Relaxed structures from a DFT study of a free-standing (010) film of 8 cation layers cut from polar orthorhombic (Pca21) ZrO2; polar axis c, bare

They can include metastable forms, forms that only their symmetry keeps from distorting, and reference structures, such as a clean host or a free molecule. Many lattices were held, and may come from another functional. Learned potentials proposed many of the starting structures, and made any amorphous part.

A film (32 O and 16 Zr atoms), relaxed in r2SCAN+rVV10:
48
Lattice="5.0847 0 0 0 5.2732 0 0 0 33.4" pbc="T T F"
O 4.559 0.83 7.021
O 2.017 1.825 7.022
Zr 1.137 0.352 8.012
Zr 3.679 2.303 8.013
O 4.987 3.855 8.846
O 2.444 4.074 8.847
O 2.504 1.318 9.444
O 5.046 1.337 9.444
Zr 1.201 2.873 10.289
Zr 3.743 5.056 10.288
O 3.096 3.323 11.257
O 0.554 4.605 11.257
O 3.131 0.672 12.042
O 0.589 1.982 12.042
Zr 1.241 0.189 13.001
Zr 3.784 2.464 13
O 5.052 3.884 13.969
O 2.51 4.041 13.968
O 5.053 1.245 14.379
O 2.51 1.407 14.38
Zr 1.234 2.815 15.347
Zr 3.776 5.11 15.347
O 3.094 3.334 16.334
O 0.552 4.592 16.333
O 3.094 0.698 17.066
O 0.552 1.956 17.066
Zr 1.234 0.178 18.053
Zr 3.777 2.474 18.053
O 5.053 3.882 19.02
O 2.511 4.044 19.02
O 5.053 1.248 19.431
O 2.511 1.405 19.431
Zr 1.243 2.826 20.399
Zr 3.785 5.101 20.4
O 3.133 3.309 21.358
O 0.591 4.619 21.358
O 3.098 0.686 22.143
O 0.555 1.969 22.142
Zr 1.203 0.236 23.111
Zr 3.745 2.42 23.111
O 2.506 3.955 23.955
O 5.048 3.974 23.955
O 4.989 1.219 24.553
O 2.446 1.438 24.552
Zr 1.139 2.99 25.387
Zr 3.681 4.94 25.387
O 4.562 3.469 26.379
O 2.019 4.463 26.377

A film (32 O and 16 Zr atoms), relaxed in r2SCAN+rVV10:
48
Lattice="5.0847 0 0 0 5.2732 0 0 0 33.4" pbc="T T F"
O 4.556 0.839 7.001
O 2.013 1.833 7.001
Zr 1.132 0.36 7.992
Zr 3.674 2.31 7.993
O 4.982 3.863 8.828
O 2.44 4.082 8.828
O 2.5 1.326 9.425
O 5.042 1.344 9.425
Zr 1.196 2.88 10.271
Zr 3.739 5.063 10.27
O 3.091 3.33 11.24
O 0.548 4.611 11.24
O 3.127 0.679 12.024
O 0.585 1.987 12.024
Zr 1.237 0.194 12.984
Zr 3.78 2.47 12.982
O 5.048 3.888 13.954
O 2.506 4.047 13.953
O 5.048 1.249 14.363
O 2.506 1.413 14.363
Zr 1.229 2.818 15.332
Zr 3.771 5.114 15.332
O 3.087 3.339 16.321
O 0.544 4.594 16.321
O 3.086 0.702 17.05
O 0.544 1.958 17.051
Zr 1.228 0.181 18.039
Zr 3.77 2.476 18.039
O 5.048 3.882 19.009
O 2.505 4.049 19.009
O 5.045 1.247 19.416
O 2.503 1.41 19.417
Zr 1.233 2.827 20.388
Zr 3.775 5.103 20.388
O 3.119 3.312 21.351
O 0.577 4.618 21.352
O 3.072 0.684 22.123
O 0.53 1.973 22.123
Zr 1.182 0.239 23.103
Zr 3.725 2.416 23.103
O 2.398 3.953 23.947
O 4.941 3.975 23.947
O 2.496 1.325 24.552
O 5.038 1.329 24.552
Zr 1.229 2.98 25.385
Zr 3.771 4.946 25.386
O 2.839 3.511 26.399
O 0.296 4.415 26.399
